Relaxed structures: Fm-3m MgO(100) on Fm-3m BaF2(110)

6 cells of MgO(100) on 2 of BaF2(110), with [011] along [001]; the film is strained by +4.0% and −1.9% in the plane and −0.4% along its normal. The learned potential PET-MAD placed the film on the substrate, for up to three pairs of terminations. DFT then relaxed up to 6 Å on each side of the interface, with the rest of the substrate held and the rest of the film rigid, and the same atoms of each slab alone.

The interface (18 Ba, 36 F, 54 Mg and 54 O atoms), relaxed in r2SCAN+rVV10:
162
Lattice="0 6.1552 0 -8.7048 0 0 0 0 50.4" pbc="T T F"
F -6.528 1.424 6.946
F -2.176 1.424 6.946
F -6.527 4.73 6.936
F -2.175 4.73 6.936
Ba -4.354 0 7.024
Ba -0.001 0 7.024
Ba -6.531 3.079 9.001
Ba -2.179 3.079 9.001
F -4.352 1.529 9.081
F 0 1.529 9.081
F -4.354 4.629 9.08
F -0.001 4.629 9.08
F -6.53 1.545 11.243
F -2.177 1.545 11.243
F -6.528 4.61 11.243
F -2.176 4.61 11.243
Ba -4.354 0.001 11.275
Ba -0.002 0.001 11.275
F -4.352 1.539 13.441
F 0 1.539 13.441
Ba -6.529 3.078 13.441
Ba -2.176 3.078 13.441
F -4.352 4.616 13.441
F 0 4.616 13.441
Ba -4.352 0 15.617
Ba 0 0 15.617
F -6.529 1.539 15.617
F -2.176 1.539 15.617
F -6.529 4.616 15.617
F -2.176 4.616 15.617
F -4.352 1.539 17.794
F 0 1.539 17.794
Ba -6.529 3.078 17.794
Ba -2.176 3.078 17.794
F -4.352 4.616 17.794
F 0 4.616 17.794
Ba -4.348 6.153 19.919
F -6.545 1.542 19.999
F -2.15 1.542 20
F -6.545 4.609 20
F -2.149 4.609 20
Ba -8.7 6.153 19.979
F -4.343 1.613 22.006
F -4.343 4.534 22.003
F -8.695 1.535 22.216
F -8.696 4.611 22.215
Ba -6.522 3.073 22.261
Ba -2.163 3.073 22.262
Ba -4.337 6.149 24.007
Ba -8.687 6.149 24.306
F -6.386 4.635 24.449
F -6.387 1.507 24.45
F -2.286 1.506 24.453
F -2.288 4.635 24.455
Mg -5.847 1.582 26.645
Mg -2.808 1.581 26.642
Mg -5.847 4.558 26.646
Mg -2.809 4.557 26.64
O -4.329 6.147 26.598
O -4.328 3.07 26.657
O -1.378 3.069 26.848
O -7.309 6.147 26.76
O -1.346 6.147 26.758
O -7.276 3.07 26.851
Mg -8.679 1.595 26.994
Mg -8.679 4.544 26.993
O -5.772 1.523 28.822
O -2.882 1.522 28.821
Mg -4.327 3.069 28.781
O -5.772 4.616 28.822
O -2.882 4.616 28.82
Mg -4.327 6.147 28.775
O -8.679 1.527 28.949
Mg -7.192 3.07 28.914
Mg -1.462 3.069 28.913
O -8.679 4.612 28.949
Mg -7.203 6.147 28.88
Mg -1.451 6.147 28.879
Mg -5.762 1.526 30.944
Mg -2.89 1.526 30.944
O -4.326 3.069 30.93
Mg -5.762 4.612 30.944
Mg -2.89 4.612 30.944
O -4.326 6.147 30.936
Mg -8.679 1.526 30.976
O -7.214 3.069 30.965
O -1.438 3.069 30.965
Mg -8.679 4.613 30.976
O -7.215 6.147 30.962
O -1.437 6.147 30.962
O -8.678 1.53 33.041
O -5.777 1.53 33.041
O -2.875 1.53 33.041
Mg -7.227 3.069 33.041
Mg -4.326 3.069 33.041
Mg -1.424 3.069 33.041
O -8.678 4.608 33.041
O -5.777 4.608 33.041
O -2.875 4.608 33.041
Mg -7.227 6.147 33.041
Mg -4.326 6.147 33.041
Mg -1.424 6.147 33.041
Mg -8.678 1.53 35.124
Mg -5.777 1.53 35.124
Mg -2.875 1.53 35.124
O -7.227 3.069 35.124
O -4.326 3.069 35.124
O -1.424 3.069 35.124
Mg -8.678 4.608 35.124
Mg -5.777 4.608 35.124
Mg -2.875 4.608 35.124
O -7.227 6.147 35.124
O -4.326 6.147 35.124
O -1.424 6.147 35.124
O -8.678 1.53 37.208
O -5.777 1.53 37.208
O -2.875 1.53 37.208
Mg -7.227 3.069 37.208
Mg -4.326 3.069 37.208
Mg -1.424 3.069 37.208
O -8.678 4.608 37.208
O -5.777 4.608 37.208
O -2.875 4.608 37.208
Mg -7.227 6.147 37.208
Mg -4.326 6.147 37.208
Mg -1.424 6.147 37.208
Mg -8.68 1.53 39.293
Mg -5.779 1.53 39.293
Mg -2.877 1.53 39.293
O -7.229 3.068 39.277
O -4.328 3.068 39.277
O -1.426 3.068 39.277
Mg -8.68 4.607 39.293
Mg -5.779 4.607 39.293
Mg -2.877 4.607 39.293
O -7.229 6.146 39.277
O -4.328 6.146 39.277
O -1.426 6.146 39.277
O -8.681 1.53 41.357
O -5.78 1.53 41.357
O -2.878 1.53 41.357
Mg -7.23 3.069 41.375
Mg -4.328 3.069 41.375
Mg -1.426 3.069 41.375
O -8.681 4.607 41.357
O -5.78 4.607 41.357
O -2.878 4.607 41.357
Mg -7.23 6.147 41.375
Mg -4.328 6.147 41.375
Mg -1.426 6.147 41.375
Mg -8.681 1.53 43.45
Mg -5.779 1.53 43.45
Mg -2.878 1.53 43.45
Mg -8.681 4.607 43.45
Mg -5.779 4.607 43.45
Mg -2.878 4.607 43.45
O -7.23 3.068 43.469
O -4.328 3.068 43.469
O -1.427 3.068 43.469
O -7.23 6.146 43.469
O -4.328 6.146 43.469
O -1.427 6.146 43.469

The strained slab of Fm-3m MgO(100) alone (54 Mg and 54 O atoms), relaxed in r2SCAN+rVV10:
108
Lattice="0 6.1552 0 -8.7048 0 0 0 0 30.24" pbc="T T F"
Mg -8.671 1.529 6.796
Mg -5.77 1.529 6.796
Mg -2.868 1.529 6.796
O -7.221 3.067 6.754
O -4.319 3.067 6.754
O -1.417 3.067 6.754
Mg -8.671 4.606 6.796
Mg -5.77 4.606 6.796
Mg -2.868 4.606 6.796
O -7.221 6.145 6.754
O -4.319 6.145 6.754
O -1.417 6.145 6.754
O -8.671 1.529 8.867
O -5.77 1.529 8.867
O -2.868 1.529 8.867
Mg -7.22 3.067 8.86
Mg -4.319 3.067 8.86
Mg -1.417 3.067 8.86
O -8.671 4.606 8.867
O -5.77 4.606 8.867
O -2.868 4.606 8.867
Mg -7.22 6.145 8.86
Mg -4.319 6.145 8.86
Mg -1.417 6.145 8.86
Mg -8.671 1.529 10.951
Mg -5.769 1.529 10.951
Mg -2.868 1.529 10.951
O -7.22 3.067 10.95
O -4.319 3.067 10.95
O -1.417 3.067 10.95
Mg -8.671 4.606 10.951
Mg -5.769 4.606 10.951
Mg -2.868 4.606 10.951
O -7.22 6.145 10.95
O -4.319 6.145 10.95
O -1.417 6.145 10.95
O -8.671 1.529 13.037
O -5.769 1.529 13.037
O -2.868 1.529 13.037
Mg -7.22 3.067 13.037
Mg -4.318 3.067 13.037
Mg -1.417 3.067 13.037
O -8.671 4.606 13.037
O -5.769 4.606 13.037
O -2.868 4.606 13.037
Mg -7.22 6.145 13.037
Mg -4.318 6.145 13.037
Mg -1.417 6.145 13.037
Mg -8.671 1.529 15.12
Mg -5.769 1.529 15.12
Mg -2.868 1.529 15.12
O -7.22 3.067 15.12
O -4.318 3.067 15.12
O -1.417 3.067 15.12
Mg -8.671 4.606 15.12
Mg -5.769 4.606 15.12
Mg -2.868 4.606 15.12
O -7.22 6.145 15.12
O -4.318 6.145 15.12
O -1.417 6.145 15.12
O -8.671 1.529 17.204
O -5.769 1.529 17.204
O -2.868 1.529 17.204
Mg -7.22 3.067 17.204
Mg -4.318 3.067 17.204
Mg -1.417 3.067 17.204
O -8.671 4.606 17.204
O -5.769 4.606 17.204
O -2.868 4.606 17.204
Mg -7.22 6.145 17.204
Mg -4.318 6.145 17.204
Mg -1.417 6.145 17.204
Mg -8.673 1.528 19.289
Mg -5.771 1.528 19.289
Mg -2.87 1.528 19.289
O -7.222 3.067 19.273
O -4.32 3.067 19.273
O -1.419 3.067 19.273
Mg -8.673 4.606 19.289
Mg -5.771 4.606 19.289
Mg -2.87 4.606 19.289
O -7.222 6.144 19.273
O -4.32 6.144 19.273
O -1.419 6.144 19.273
O -8.674 1.528 21.353
O -5.772 1.528 21.353
O -2.871 1.528 21.353
Mg -7.222 3.067 21.371
Mg -4.321 3.067 21.371
Mg -1.419 3.067 21.371
O -8.674 4.605 21.353
O -5.772 4.605 21.353
O -2.871 4.605 21.353
Mg -7.222 6.145 21.371
Mg -4.321 6.145 21.371
Mg -1.419 6.145 21.371
Mg -8.674 1.528 23.446
Mg -5.772 1.528 23.446
Mg -2.87 1.528 23.446
Mg -8.674 4.606 23.446
Mg -5.772 4.606 23.446
Mg -2.87 4.606 23.446
O -7.223 3.067 23.465
O -4.321 3.067 23.465
O -1.419 3.067 23.465
O -7.223 6.144 23.465
O -4.321 6.144 23.465
O -1.419 6.144 23.465
